Relaxed structures: β-Al0.5In0.25Ga1.25O3/β-Al1.5In0.25Ga0.25O3 on β-AlGaO3(010)

Each layer is strained to the substrate's lattice, and an alloy is one ordered cell. In a superlattice, the layers' middles were held while the interfaces relaxed.

A superlattice of the two layers (Al28Ga21In7O84), relaxed in r2SCAN:
140
Lattice="5.714 0 0 -2.8961 11.6772 0 0 0 21.3102" pbc="T T T"
Ga 4.248 0.961 0.014
O 0.162 1.771 0.026
O 2.619 1.842 0.028
In 2.912 3.992 0.033
O 0.085 5.935 0.048
O 0.079 9.698 0.004
O 2.64 9.806 0.027
Al -1.488 10.599 0.018
Al 1.273 1.731 1.549
Ga 2.861 7.071 1.512
O -1.224 7.858 1.488
O 1.259 7.977 1.488
Al 1.476 9.842 1.545
O -1.467 11.563 1.498
O 1.436 3.697 1.562
O 4.29 3.848 1.556
Ga 0.034 4.889 1.556
O 1.327 11.641 1.554
Ga 4.25 0.962 3.092
O 0.167 1.773 3.087
O 2.62 1.835 3.084
In 2.926 3.976 3.094
O 0.082 5.873 3.106
O 2.831 6.083 3.067
Ga -0.1 7.788 3.073
O 0.138 9.72 3.088
O 2.614 9.746 3.088
Ga -1.493 10.625 3.079
Al 1.262 1.753 4.634
O 1.45 3.686 4.634
O 4.29 3.82 4.634
Ga 0.035 4.858 4.634
Ga 2.852 7.053 4.634
O -1.254 7.871 4.634
O 1.266 7.969 4.634
Al 1.475 9.844 4.634
O -1.474 11.605 4.634
O 1.344 11.646 4.634
Ga 4.253 0.963 6.179
O 0.161 1.793 6.179
O 2.621 1.834 6.179
In 2.932 3.962 6.179
O 0.075 5.857 6.179
O 2.824 6.06 6.179
Ga -0.088 7.782 6.179
O 0.14 9.725 6.179
O 2.612 9.749 6.179
Ga -1.492 10.618 6.179
Al 1.262 1.746 7.722
O 1.444 3.682 7.718
O 4.289 3.814 7.721
Ga 0.03 4.856 7.715
Ga 2.851 7.055 7.728
O -1.257 7.878 7.727
O 1.265 7.971 7.725
Al 1.473 9.842 7.718
O -1.472 11.6 7.724
O 1.341 11.644 7.723
O 0.085 5.871 9.242
Ga 4.248 0.952 9.273
O 0.164 1.763 9.265
O 2.617 1.826 9.263
In 2.92 3.965 9.255
O 2.83 6.072 9.282
Ga -0.094 7.788 9.279
O 0.141 9.727 9.268
O 2.607 9.753 9.265
Ga -1.494 10.616 9.27
Al 1.267 1.719 10.803
O 1.433 3.679 10.791
O 4.296 3.838 10.779
Ga 0.037 4.881 10.784
Ga 2.86 7.07 10.829
Al 1.469 9.855 10.802
O -1.464 11.556 10.844
O 1.33 11.667 10.842
O -1.227 7.861 10.852
O 1.258 7.977 10.851
Al 4.25 0.955 12.317
O 0.124 1.724 12.308
O 2.669 1.81 12.306
In 2.923 3.973 12.303
O 0.084 5.933 12.286
Al -0.061 7.804 12.336
O 0.083 9.697 12.326
O 2.644 9.794 12.308
Al -1.488 10.589 12.315
O 2.823 6.091 12.387
O 4.217 0.014 13.813
Al 1.27 1.696 13.813
O 1.417 3.674 13.807
O 4.305 3.842 13.819
Ga 0.036 4.901 13.801
Al 2.873 7.097 13.831
O -1.234 7.813 13.817
O 1.294 7.959 13.812
Al 1.461 9.862 13.807
O -1.459 11.515 13.814
Al 4.244 0.948 15.312
O 0.128 1.697 15.312
O 2.665 1.811 15.312
In 2.899 4.002 15.312
O 0.097 5.941 15.312
O 2.831 6.15 15.312
Al -0.071 7.8 15.312
O 0.082 9.686 15.312
O 2.639 9.798 15.312
Al -1.489 10.586 15.312
O 4.212 0.01 16.811
Al 1.274 1.688 16.811
O 1.411 3.677 16.811
O 4.293 3.851 16.811
Ga 0.028 4.9 16.811
Al 2.871 7.094 16.811
O -1.236 7.813 16.811
O 1.293 7.959 16.811
Al 1.461 9.855 16.811
O -1.454 11.509 16.811
Al 4.246 0.959 18.3
O 0.129 1.707 18.313
O 2.666 1.817 18.318
In 2.905 4.008 18.321
O 0.095 5.936 18.323
O 2.831 6.152 18.302
Al -0.074 7.797 18.308
O 0.078 9.68 18.313
O 2.645 9.786 18.316
Al -1.489 10.591 18.321
Al 1.275 1.708 19.812
O 1.421 3.69 19.82
O 4.298 3.849 19.827
Ga 0.032 4.906 19.839
Al 2.874 7.094 19.795
O -1.232 7.806 19.815
O 1.296 7.957 19.823
Al 1.465 9.849 19.823
O -1.463 11.523 19.823
O 1.318 11.663 19.767
O 2.824 6.103 21.253
Al -0.064 7.805 21.304
